Relaxed structures from a DFT study of Na on In's site in free-standing monolayer InSe

They can include metastable forms and reference structures, such as a clean host or a free molecule. Learned potentials proposed many of the starting structures, and made any amorphous part.

A slab (In71NaSe72, charge +2), relaxed in r2SCAN+rVV10:
144
Lattice="24.0428 0 0 -12.0214 20.8217 0 0 0 21" pbc="T T F"
Se 9.946 19.436 7.267
Se 12.166 16.042 7.544
Se -9.691 19.525 7.6
Se 7.88 16.089 7.668
Se 14.084 12.641 7.813
Se 10.011 12.671 7.81
Se -7.905 16.123 7.773
Se 10.022 5.777 7.95
Se 8 9.226 7.904
Se 12.037 9.217 7.897
Se 16.07 9.192 7.937
Se -5.946 12.655 7.878
Se -1.98 12.678 7.945
Se 1.979 12.682 7.935
Se 5.96 12.665 7.868
Se -3.959 16.176 7.893
Se 0.014 16.186 7.939
Se 3.97 16.176 7.904
Se -5.962 19.681 7.884
Se -1.968 19.669 7.937
In 12.125 20.624 7.866
Se 8.025 2.325 7.95
Se 12.045 2.318 7.98
Se 3.978 2.374 8.004
Se 5.994 5.785 7.984
Se 14.051 5.763 7.983
Se -3.969 9.178 7.996
Se -0.005 9.167 8.045
Se 3.977 9.212 7.963
Se 2.049 19.679 7.999
Se 6.01 19.663 8.036
Se 16.06 2.313 8.057
Se 1.968 5.707 8.1
Se 18.084 5.707 8.099
Se 20.109 2.31 8.211
Se -1.962 5.657 8.163
In 10.078 17.093 8.654
In 8.234 20.651 8.864
In 12.064 13.805 9.02
In 14.082 17.196 8.993
Se 0.021 2.014 9.051
In 10.021 10.376 9.147
In -7.964 13.824 9.097
In 7.994 13.811 9.066
In -5.974 17.341 9.134
In 6.005 17.252 9.139
In 4.115 0.039 9.224
In 8.047 0.002 9.213
In 12.021 0.005 9.249
In 10.022 3.478 9.241
In 8.02 6.94 9.227
In 12.022 6.934 9.224
In -5.986 10.379 9.217
In 6.003 10.373 9.195
In 14.047 10.368 9.166
In 3.986 13.841 9.175
In -3.988 13.864 9.184
In -0.001 13.868 9.221
In -1.993 17.347 9.208
In 1.992 17.337 9.232
In 16.001 0.023 9.333
In 6.055 3.482 9.263
In 14.005 3.483 9.292
In 4.007 6.937 9.29
In 16.033 6.927 9.277
In -1.995 10.394 9.275
In 2 10.39 9.259
In 17.986 3.444 9.419
In -3.975 6.929 9.354
In 0.021 6.912 9.416
In 2.255 3.559 9.591
In 21.899 3.55 9.701
Se 9.388 20.042 11.195
In 9.961 17.151 11.425
Na -0.019 0.499 11.611
In 12.014 13.94 11.814
In -10.017 17.447 11.771
In 10.019 10.427 11.934
In -8.021 13.912 11.879
In 8.016 13.882 11.862
In 5.989 17.308 11.919
In -6.028 17.371 11.92
In 7.984 0.011 12
In 11.96 0.017 12.036
In 9.998 3.491 12.028
In 8.016 6.964 12.014
In 12.002 6.971 12.012
In 2.017 10.448 12.044
In 6.03 10.438 11.981
In -6.031 10.46 12.002
In 14.001 10.455 11.951
In -4.021 13.905 11.97
In -0.009 13.898 12.007
In 3.998 13.884 11.961
In -2.024 17.363 11.995
In 1.975 17.353 12.015
In -8.087 20.818 12.015
In 15.887 0.067 12.112
In 6.007 3.48 12.056
In 13.968 3.514 12.082
In -4.012 7.025 12.138
In 4.024 6.993 12.081
In 15.983 7.006 12.061
In -2.014 10.455 12.06
In 17.934 3.562 12.207
In 0.02 7.002 12.208
In 2.002 3.552 12.387
In -1.927 3.618 12.48
In 19.739 0.216 12.85
Se -10.213 19.711 12.943
Se 11.915 16.357 12.96
Se 10.036 12.794 13.133
Se -8.094 16.235 13.11
Se 8.123 16.296 13.063
Se 12.01 9.307 13.247
Se -6.056 12.788 13.233
Se 6.052 12.791 13.214
Se 13.978 12.818 13.151
Se -4.05 16.218 13.236
Se -6.05 19.656 13.228
Se 8.017 2.31 13.301
Se 11.987 2.321 13.328
Se 6.032 5.805 13.315
Se 10.014 5.808 13.296
Se 13.993 5.829 13.334
Se 4.047 9.331 13.314
Se 8.035 9.301 13.258
Se 15.989 9.336 13.286
Se -4.047 9.355 13.349
Se -2.025 12.783 13.292
Se 2.017 12.778 13.289
Se -0.019 16.21 13.287
Se 4.026 16.205 13.252
Se -2.047 19.664 13.291
Se 1.929 19.651 13.338
Se 4.072 2.266 13.38
Se 15.955 2.338 13.431
Se 17.988 5.881 13.399
Se 0.007 9.36 13.369
Se 2.062 5.935 13.495
Se 5.8 19.536 13.453
Se 0.016 2.427 13.61
Se -2.04 5.991 13.555
Se 19.947 2.552 13.733

A slab (In71NaSe72), relaxed in r2SCAN+rVV10:
144
Lattice="24.0428 0 0 -12.0214 20.8217 0 0 0 21" pbc="T T F"
Se 4.011 2.315 7.828
Se 8.018 2.314 7.783
Se 12.025 2.314 7.767
Se 16.032 2.314 7.782
Se 20.039 2.316 7.828
Se -2.001 5.777 7.828
Se 2.008 5.777 7.828
Se 6.013 5.786 7.783
Se 10.022 5.786 7.764
Se 14.028 5.786 7.764
Se 18.037 5.786 7.783
Se 0.003 9.242 7.798
Se -4.001 9.261 7.77
Se 4.008 9.26 7.77
Se 8.017 9.257 7.767
Se 12.025 9.256 7.764
Se 16.033 9.257 7.767
Se -6.002 12.727 7.771
Se -2 12.727 7.781
Se 2.007 12.727 7.781
Se 6.009 12.727 7.77
Se 10.02 12.727 7.783
Se 14.03 12.727 7.783
Se -8.019 16.2 7.828
Se -4.016 16.204 7.799
Se 0.003 16.196 7.781
Se 4.024 16.204 7.798
Se 8.026 16.2 7.828
Se 12.025 16.196 7.828
Se -6.014 19.672 7.828
Se -1.998 19.662 7.77
Se 2.005 19.662 7.77
Se 6.021 19.672 7.828
Se 0.003 2.504 7.861
Se -9.851 19.573 7.862
Se 9.86 19.573 7.864
In 0.004 0.002 8.083
In 12.025 0.002 9.046
In 10.028 3.477 9.047
In 14.022 3.477 9.047
In 8.025 6.946 9.047
In 12.025 6.942 9.04
In 16.025 6.946 9.047
In -6.007 10.413 9.047
In 6.014 10.413 9.046
In 10.022 10.405 9.047
In 14.028 10.405 9.047
In 8.043 0.003 9.067
In 16.007 0.003 9.068
In 6.041 3.488 9.079
In 18.009 3.488 9.079
In 0.003 6.944 9.106
In -4.017 6.964 9.067
In 4.024 6.964 9.067
In -2.002 10.414 9.06
In 2.009 10.414 9.06
In -7.999 13.861 9.068
In -4.003 13.881 9.06
In 0.004 13.883 9.058
In 4.011 13.881 9.059
In 8.006 13.861 9.068
In 12.025 13.852 9.08
In -6.006 17.352 9.107
In -1.998 17.354 9.06
In 2.005 17.354 9.059
In 6.013 17.353 9.107
In 4.12 0.074 9.214
In 19.93 0.074 9.214
In 2.124 3.53 9.213
In 21.925 3.531 9.214
In 10.029 17.222 9.214
In 14.021 17.222 9.214
In 12.025 0.003 11.831
In 10.026 3.478 11.831
In 14.024 3.478 11.831
In 8.025 6.944 11.831
In 12.025 6.942 11.825
In 16.025 6.944 11.831
In -6.008 10.412 11.831
In -2.004 10.418 11.845
In 2.011 10.418 11.845
In 6.015 10.412 11.83
In 10.024 10.406 11.831
In 14.026 10.406 11.831
In -4.001 13.877 11.846
In 0.004 13.883 11.841
In 4.008 13.877 11.845
In -1.994 17.354 11.845
In 2.001 17.354 11.845
In 8.048 0.002 11.851
In 16.002 0.002 11.851
In 6.014 3.472 11.867
In 18.035 3.472 11.867
In -4.018 6.968 11.85
In 0.003 6.954 11.892
In 4.026 6.969 11.85
In -7.996 13.857 11.851
In 8.003 13.857 11.851
In 12.025 13.883 11.867
In -5.998 17.347 11.893
In 6.004 17.348 11.893
Na 0.002 0.002 12.017
In -1.976 3.496 11.999
In 1.983 3.495 11.998
In -9.982 17.363 11.999
In 9.989 17.363 11.999
In -8.002 20.791 11.999
In 8.01 20.791 11.999
Se 8.036 2.32 13.117
Se 12.025 2.317 13.105
Se 16.014 2.321 13.117
Se 6.028 5.799 13.117
Se 10.027 5.789 13.106
Se 14.023 5.789 13.106
Se 18.022 5.799 13.117
Se 12.025 9.25 13.106
Se -4.013 9.278 13.123
Se 0.004 9.285 13.129
Se 4.021 9.278 13.123
Se 8.019 9.255 13.105
Se 16.03 9.255 13.105
Se -5.993 12.707 13.123
Se -1.996 12.728 13.119
Se 2.004 12.728 13.119
Se 6 12.707 13.123
Se 10.017 12.708 13.117
Se 14.033 12.708 13.117
Se -3.979 16.182 13.129
Se 0.004 16.192 13.119
Se 3.986 16.182 13.129
Se -1.976 19.665 13.123
Se 1.983 19.665 13.123
Se 4.044 2.335 13.186
Se 20.006 2.335 13.185
Se 0.004 2.445 13.235
Se -2.033 5.864 13.165
Se 2.04 5.864 13.164
Se -7.96 16.129 13.165
Se 7.967 16.129 13.165
Se 12.025 16.158 13.186
Se -9.903 19.603 13.235
Se 9.909 19.602 13.236
Se -5.923 19.657 13.165
Se 5.93 19.657 13.165

A slab (In71NaSe72), relaxed in r2SCAN+rVV10:
144
Lattice="24.0428 0 0 -12.0214 20.8217 0 0 0 21" pbc="T T F"
Se 4.012 2.318 7.825
Se 8.018 2.316 7.782
Se 12.025 2.316 7.767
Se 16.032 2.316 7.784
Se 20.038 2.317 7.829
Se -2.002 5.78 7.827
Se 2.009 5.781 7.825
Se 6.013 5.789 7.782
Se 10.022 5.788 7.764
Se 14.028 5.788 7.765
Se 18.037 5.788 7.784
Se 0.003 9.245 7.799
Se -4.001 9.263 7.772
Se 4.008 9.264 7.771
Se 8.017 9.259 7.768
Se 12.025 9.258 7.765
Se 16.033 9.259 7.769
Se -6.002 12.729 7.772
Se -2 12.729 7.783
Se 2.007 12.729 7.782
Se 6.009 12.73 7.772
Se 10.02 12.73 7.785
Se 14.029 12.729 7.785
Se -8.019 16.202 7.829
Se -4.016 16.206 7.8
Se 0.004 16.198 7.782
Se 4.024 16.207 7.801
Se 8.026 16.203 7.832
Se 12.024 16.199 7.831
Se -6.013 19.674 7.827
Se -1.997 19.664 7.771
Se 2.005 19.664 7.772
Se 6.022 19.674 7.832
Se 0.003 2.506 7.861
Se -9.851 19.575 7.864
Se 9.86 19.576 7.87
In 0.005 0.005 8.083
In 12.025 0.004 9.047
In 10.028 3.479 9.047
In 14.022 3.479 9.048
In 8.025 6.948 9.047
In 12.025 6.945 9.041
In 16.025 6.948 9.048
In -6.007 10.415 9.048
In 6.014 10.416 9.047
In 10.022 10.408 9.048
In 14.028 10.407 9.049
In 8.043 0.005 9.068
In 16.007 0.006 9.07
In 6.041 3.49 9.078
In 18.009 3.49 9.081
In 0.004 6.946 9.106
In -4.017 6.966 9.068
In 4.024 6.966 9.067
In -2.002 10.416 9.061
In 2.009 10.416 9.061
In -8 13.863 9.07
In -4.004 13.883 9.062
In 0.003 13.885 9.059
In 4.01 13.884 9.062
In 8.007 13.863 9.07
In 12.025 13.854 9.082
In -6.006 17.355 9.108
In -1.998 17.356 9.061
In 2.005 17.356 9.062
In 6.013 17.355 9.111
In 4.122 0.078 9.213
In 19.929 0.078 9.219
In 2.126 3.535 9.21
In 21.924 3.534 9.212
In 10.03 17.223 9.22
In 14.021 17.223 9.215
In 12.025 0.005 11.832
In 10.026 3.48 11.831
In 14.024 3.48 11.832
In 8.024 6.946 11.831
In 12.025 6.945 11.826
In 16.025 6.946 11.833
In -6.009 10.414 11.833
In -2.004 10.42 11.847
In 2.011 10.42 11.846
In 6.015 10.414 11.832
In 10.023 10.408 11.832
In 14.026 10.408 11.833
In -4.001 13.879 11.847
In 0.003 13.885 11.843
In 4.008 13.879 11.847
In -1.994 17.356 11.846
In 2 17.356 11.847
In 8.047 0.004 11.851
In 16.002 0.004 11.854
In 6.014 3.475 11.866
In 18.035 3.474 11.868
In -4.018 6.97 11.852
In 0.004 6.955 11.892
In 4.025 6.97 11.85
In -7.996 13.86 11.853
In 8.002 13.859 11.854
In 12.025 13.884 11.869
In 6.004 17.35 11.897
In -5.998 17.35 11.894
Na 0 0 11.991
In -1.976 3.497 11.997
In 1.983 3.497 11.995
In -9.982 17.365 12
In 9.988 17.365 12.005
In -8.003 20.794 11.998
In 8.01 20.793 12.004
Se 8.036 2.323 13.117
Se 12.024 2.32 13.105
Se 16.013 2.323 13.119
Se 6.027 5.801 13.116
Se 10.026 5.791 13.107
Se 14.023 5.791 13.107
Se 18.022 5.801 13.118
Se -4.013 9.279 13.124
Se 0.004 9.286 13.129
Se 4.02 9.279 13.123
Se 8.019 9.257 13.105
Se 12.025 9.252 13.108
Se 16.03 9.257 13.107
Se -5.994 12.709 13.125
Se -1.997 12.73 13.121
Se 2.003 12.73 13.12
Se 6 12.708 13.125
Se 10.016 12.71 13.12
Se 14.033 12.71 13.119
Se -3.979 16.185 13.13
Se 0.003 16.194 13.121
Se 3.985 16.184 13.131
Se -1.977 19.667 13.124
Se 1.983 19.667 13.125
Se 4.044 2.338 13.184
Se 20.006 2.338 13.187
Se 0.004 2.437 13.224
Se -2.032 5.864 13.165
Se 2.04 5.864 13.164
Se -7.96 16.132 13.167
Se 7.966 16.131 13.169
Se 12.026 16.16 13.188
Se -9.91 19.609 13.228
Se 9.915 19.608 13.236
Se -5.924 19.659 13.165
Se 5.929 19.659 13.169

A slab (In71NaSe72, charge -1, net moment 1 μB), relaxed in r2SCAN+rVV10:
144
Lattice="24.0428 0 0 -12.0214 20.8217 0 0 0 21" pbc="T T F"
Se 8.004 2.315 7.729
Se 12.022 2.315 7.716
Se 16.039 2.314 7.731
Se 6.007 5.775 7.73
Se 10.017 5.783 7.712
Se 14.026 5.783 7.713
Se 18.036 5.774 7.731
Se 0 9.242 7.74
Se -4.005 9.254 7.717
Se 4.006 9.254 7.717
Se 8.015 9.254 7.717
Se 12.022 9.255 7.713
Se 16.028 9.253 7.717
Se -6.01 12.726 7.716
Se -2.005 12.723 7.725
Se 2.005 12.723 7.725
Se 6.01 12.726 7.717
Se 10.024 12.733 7.731
Se 14.019 12.732 7.731
Se -4.017 16.2 7.739
Se 0 16.196 7.725
Se 4.018 16.201 7.741
Se -2.004 19.663 7.715
Se 2.005 19.663 7.716
Se 3.984 2.3 7.808
Se 20.059 2.3 7.81
Se 0 2.38 7.796
Se -2.002 5.771 7.776
Se 2.002 5.772 7.775
Se -8.024 16.201 7.775
Se 8.025 16.202 7.777
Se 12.021 16.222 7.811
Se -9.96 19.631 7.795
Se 9.961 19.631 7.798
Se -6.022 19.67 7.774
Se 6.023 19.67 7.777
In 0.001 0 8.936
In 8.023 0.001 9.01
In 16.021 0.001 9.012
In 6.007 3.467 9.03
In 10.014 3.469 8.991
In 14.029 3.469 8.992
In 18.037 3.468 9.031
In -4.012 6.947 9.012
In 0 6.936 9.048
In 4.012 6.947 9.011
In 8.012 6.937 8.992
In 12.022 6.94 8.986
In 16.031 6.937 8.993
In -6.009 10.412 8.989
In -2.005 10.407 9.002
In 2.005 10.407 9.002
In 6.009 10.412 8.989
In 10.019 10.414 8.993
In 14.024 10.414 8.993
In -8.011 13.873 9.011
In -4.011 13.881 9.001
In 0 13.881 8.998
In 4.011 13.881 9.002
In 8.011 13.874 9.012
In 12.022 13.886 9.031
In -6.014 17.353 9.046
In -2.005 17.354 9.001
In 2.006 17.354 9.002
In 6.015 17.353 9.049
In 0 20.819 8.988
In 4.026 0.001 9.127
In 20.018 0.001 9.13
In -2.013 3.485 9.129
In 2.013 3.486 9.128
In -10.009 17.335 9.129
In 10.009 17.335 9.131
In 8.038 -0.001 11.791
In 12.022 -0.001 11.772
In 16.005 -0.001 11.793
In 5.998 3.463 11.813
In 10.015 3.471 11.775
In 14.028 3.472 11.776
In 18.045 3.463 11.815
In 0 6.943 11.835
In 8.014 6.937 11.776
In 12.022 6.94 11.77
In 16.029 6.937 11.777
In -4.018 6.961 11.793
In 4.018 6.961 11.792
In -6.009 10.411 11.773
In -2.007 10.412 11.787
In 2.007 10.412 11.787
In 6.01 10.411 11.773
In 10.02 10.412 11.776
In 14.023 10.412 11.776
In -8.002 13.86 11.792
In -4.008 13.878 11.787
In 0 13.881 11.781
In 4.008 13.877 11.787
In 8.002 13.861 11.793
In 12.021 13.895 11.814
In 6.008 17.35 11.836
In -6.008 17.35 11.834
In -2.001 17.353 11.786
In 2.001 17.353 11.787
In -1.953 3.478 11.919
In 1.953 3.478 11.917
In -9.985 17.391 11.918
In 9.985 17.391 11.92
In -8.033 20.773 11.917
In 8.033 20.773 11.92
Na 0 -0.001 12.257
Se 12.021 2.315 13.045
Se 10.023 5.786 13.048
Se 14.02 5.786 13.049
Se 12.022 9.248 13.049
Se 8.016 9.253 13.045
Se 16.027 9.253 13.045
Se 4.025 2.323 13.112
Se 8.03 2.317 13.065
Se 16.012 2.317 13.066
Se 20.018 2.324 13.114
Se 6.022 5.795 13.065
Se 18.021 5.795 13.066
Se -2.04 5.858 13.101
Se 2.04 5.858 13.1
Se -4.017 9.276 13.065
Se 0 9.282 13.071
Se 4.018 9.275 13.065
Se -5.997 12.704 13.065
Se -2 12.726 13.057
Se 2 12.726 13.058
Se 5.997 12.704 13.065
Se 10.013 12.708 13.066
Se 14.03 12.708 13.066
Se -7.967 16.125 13.1
Se 7.967 16.125 13.102
Se -3.983 16.181 13.07
Se 0 16.191 13.057
Se 3.982 16.18 13.071
Se 12.022 16.174 13.114
Se -5.928 19.659 13.099
Se -1.98 19.663 13.064
Se 1.979 19.663 13.065
Se 5.928 19.659 13.101
Se 0.001 2.534 13.285
Se -9.826 19.554 13.285
Se 9.826 19.554 13.288

A slab (In71NaSe72, charge -2), relaxed in r2SCAN+rVV10:
144
Lattice="24.0428 0 0 -12.0214 20.8217 0 0 0 21" pbc="T T F"
Se -0.001 2.283 7.705
Se 7.998 2.316 7.675
Se 12.02 2.314 7.667
Se 16.043 2.316 7.675
Se -2.001 5.759 7.727
Se 1.999 5.759 7.728
Se 6.004 5.768 7.675
Se 10.015 5.782 7.662
Se 14.025 5.782 7.662
Se 18.036 5.768 7.675
Se -0.001 9.243 7.683
Se -4.006 9.251 7.663
Se 4.003 9.25 7.664
Se 8.014 9.253 7.667
Se 12.02 9.255 7.662
Se 16.026 9.253 7.667
Se -6.013 12.728 7.664
Se -2.007 12.723 7.677
Se 2.004 12.722 7.677
Se 6.011 12.727 7.664
Se 10.027 12.736 7.676
Se 14.013 12.736 7.675
Se -8.035 16.209 7.728
Se -4.018 16.2 7.683
Se -0.001 16.196 7.677
Se 4.015 16.199 7.684
Se 8.032 16.209 7.728
Se -10.045 19.68 7.705
Se -6.035 19.673 7.728
Se -2.009 19.663 7.664
Se 2.006 19.663 7.664
Se 6.032 19.673 7.728
Se 10.041 19.678 7.704
Se 3.971 2.293 7.772
Se 20.07 2.292 7.773
Se 12.02 16.235 7.773
In 10.005 3.464 8.938
In 14.036 3.464 8.938
In 8.002 6.932 8.938
In 12.02 6.94 8.932
In 16.038 6.932 8.938
In -6.006 10.413 8.934
In -2.005 10.402 8.948
In 2.002 10.402 8.949
In 6.004 10.413 8.935
In 10.018 10.423 8.938
In 14.023 10.423 8.938
In -4.016 13.885 8.948
In -0.001 13.88 8.947
In 4.013 13.885 8.949
In -2.013 17.355 8.948
In 2.01 17.355 8.949
In -0.001 20.814 8.934
In 8.004 0 8.953
In 16.036 -0.001 8.954
In -1.927 3.426 9.04
In 1.925 3.425 9.04
In 5.984 3.455 8.978
In 18.057 3.454 8.978
In -4.004 6.932 8.953
In -0.002 6.926 8.987
In 4.002 6.932 8.954
In -8.02 13.888 8.954
In 8.017 13.888 8.954
In 12.02 13.91 8.978
In -10.019 17.441 9.041
In -6.024 17.358 8.988
In 6.022 17.358 8.988
In 10.016 17.44 9.042
In -8.093 20.777 9.04
In 8.09 20.776 9.041
In 24.04 -0.001 9.364
In 8.03 -0.001 11.732
In 16.01 -0.001 11.732
In 10.007 3.467 11.721
In 14.033 3.467 11.722
In 8.006 6.933 11.722
In 12.02 6.94 11.715
In 16.034 6.933 11.722
In -4.016 6.954 11.732
In 4.014 6.954 11.732
In -6.008 10.412 11.717
In -2.006 10.406 11.734
In 2.004 10.406 11.734
In 6.005 10.412 11.718
In 10.019 10.419 11.722
In 14.021 10.419 11.722
In -8.007 13.866 11.732
In -4.012 13.881 11.734
In -0.001 13.88 11.73
In 4.01 13.881 11.735
In 8.004 13.866 11.733
In -2.008 17.354 11.734
In 2.005 17.354 11.734
In -0.001 20.816 11.717
In -1.916 3.446 11.839
In 1.913 3.446 11.839
In 5.983 3.454 11.758
In 18.057 3.454 11.759
In -0.001 6.935 11.774
In 12.02 13.911 11.759
In -9.995 17.439 11.84
In -6.016 17.353 11.774
In 6.014 17.353 11.774
In 9.992 17.439 11.841
In -8.081 20.756 11.84
In 8.078 20.755 11.84
Na 12.019 20.819 12.463
Se 4.007 2.313 13.038
Se 8.025 2.316 13.012
Se 12.02 2.314 12.987
Se 16.015 2.316 13.013
Se 20.034 2.313 13.038
Se -2.044 5.846 13.026
Se 2.041 5.846 13.026
Se 6.019 5.791 13.012
Se 10.021 5.785 12.993
Se 14.019 5.786 12.993
Se 18.022 5.792 13.013
Se 12.02 9.248 12.993
Se -4.019 9.273 13.009
Se -0.001 9.278 13.019
Se 4.017 9.272 13.01
Se 8.014 9.252 12.987
Se 16.026 9.253 12.987
Se -6 12.704 13.01
Se -2.003 12.725 13.002
Se 2 12.725 13.003
Se 5.998 12.704 13.01
Se 10.014 12.711 13.013
Se 14.027 12.711 13.013
Se -7.981 16.129 13.026
Se 7.978 16.128 13.027
Se -3.987 16.182 13.019
Se -0.002 16.192 13.002
Se 3.984 16.181 13.02
Se 12.02 16.193 13.039
Se -5.938 19.667 13.026
Se -1.983 19.664 13.009
Se 1.98 19.664 13.01
Se 5.935 19.667 13.027
Se -0.001 2.616 13.335
Se -9.755 19.512 13.337
Se 9.752 19.511 13.338

A slab (In71NaSe72), relaxed in r2SCAN+rVV10:
144
Lattice="24.0428 0 0 -12.0214 20.8217 0 0 0 21" pbc="T T F"
Se 12.024 16.106 7.147
Se -7.949 16.141 7.217
Se 7.959 16.142 7.217
Se 10.006 12.691 7.35
Se -5.988 19.656 7.261
Se 5.999 19.656 7.262
Se 7.988 2.321 7.418
Se 12.026 2.32 7.386
Se 16.063 2.321 7.419
Se 3.935 2.387 7.406
Se 20.117 2.386 7.407
Se 5.987 5.778 7.449
Se 10.011 5.78 7.401
Se 14.04 5.78 7.402
Se 18.065 5.779 7.45
Se -3.975 9.209 7.438
Se 3.984 9.209 7.436
Se 8.004 9.229 7.389
Se 12.026 9.236 7.377
Se 16.048 9.23 7.391
Se -5.98 12.682 7.362
Se -1.986 12.686 7.397
Se 1.994 12.686 7.396
Se 5.99 12.683 7.36
Se 14.046 12.692 7.351
Se -3.986 16.177 7.356
Se 0.004 16.177 7.364
Se 3.995 16.178 7.355
Se -1.998 19.67 7.373
Se 2.007 19.67 7.372
Se 0.004 9.182 7.492
Se -1.95 5.687 7.565
Se 1.959 5.689 7.563
Se -10.172 19.698 7.684
Se 10.182 19.698 7.69
Se 0.005 1.99 8.205
In 10.014 17.198 8.468
In 14.038 17.2 8.462
In 4.065 0.022 8.553
In 19.985 0.023 8.561
In 10.015 10.39 8.644
In 14.036 10.391 8.645
In -7.986 13.878 8.592
In -3.994 13.865 8.639
In 4.003 13.865 8.637
In 7.996 13.878 8.59
In 12.026 13.881 8.57
In -1.993 17.348 8.634
In 2.002 17.348 8.633
In -6.022 17.355 8.563
In 6.031 17.354 8.562
In -4.03 20.799 8.635
In 4.039 20.798 8.634
In 12.026 0.003 8.653
In 5.972 3.455 8.706
In 10.017 3.465 8.669
In 14.034 3.465 8.67
In 18.08 3.455 8.706
In -3.974 6.912 8.75
In 3.983 6.912 8.748
In 8.009 6.93 8.689
In 12.026 6.93 8.667
In 16.042 6.93 8.69
In -5.993 10.386 8.67
In -1.993 10.393 8.718
In 2.002 10.393 8.717
In 6.002 10.386 8.667
In 0.005 13.873 8.662
In 0.005 6.905 8.849
In 2.078 3.45 8.983
In 21.974 3.448 8.985
In 12.028 20.507 9.555
In 10.042 17.258 11.228
In 14.009 17.254 11.222
In 4.124 0.116 11.306
In 19.927 0.115 11.313
In 12.025 0.008 11.437
In 10.024 10.419 11.427
In 14.027 10.419 11.428
In -8.015 13.931 11.385
In -4.009 13.896 11.422
In 0.004 13.898 11.448
In 4.017 13.895 11.42
In 8.023 13.93 11.383
In 12.026 13.92 11.366
In -6.034 17.379 11.356
In -1.999 17.361 11.417
In 2.008 17.361 11.416
In 6.042 17.379 11.355
In -4.03 20.809 11.429
In 4.037 20.809 11.428
In 5.993 3.474 11.501
In 10.026 3.471 11.453
In 14.026 3.471 11.453
In 18.059 3.475 11.501
In 8.021 6.948 11.472
In 12.026 6.945 11.454
In 16.03 6.948 11.474
In -4.001 6.977 11.535
In 4.009 6.977 11.534
In -6.021 10.439 11.454
In -2.004 10.434 11.503
In 2.012 10.434 11.501
In 6.03 10.438 11.451
In 0.005 6.948 11.638
Se -10.29 19.862 11.746
Se 10.298 19.863 11.749
In -2.013 3.506 11.755
In 2.021 3.508 11.753
Se 8.027 2.296 12.715
Se 12.026 2.31 12.729
Se 16.024 2.295 12.714
Se 10.029 5.783 12.735
Se 14.022 5.783 12.736
Se 8.032 9.277 12.728
Se 12.026 9.272 12.714
Se 16.019 9.277 12.73
Se -6.036 12.775 12.694
Se -2.011 12.773 12.735
Se 2.02 12.773 12.733
Se 6.044 12.775 12.692
Se 10.028 12.765 12.65
Se 14.023 12.766 12.651
Se -4.039 16.228 12.658
Se 0.004 16.219 12.708
Se 4.048 16.228 12.657
Se -8.053 16.265 12.651
Se 8.06 16.264 12.651
Se 12.027 16.251 12.65
Se -6.056 19.651 12.695
Se -2.011 19.668 12.698
Se 2.018 19.668 12.697
Se 6.061 19.65 12.696
Se 6.032 5.793 12.769
Se 18.019 5.794 12.77
Se -4.034 9.316 12.772
Se 0.005 9.323 12.809
Se 4.043 9.316 12.77
Se 4.076 2.25 12.861
Se 19.974 2.252 12.864
Se -2.051 5.892 12.92
Se 2.061 5.893 12.92
Se 0.005 2.517 13.008
Na 12.026 20.692 13.853
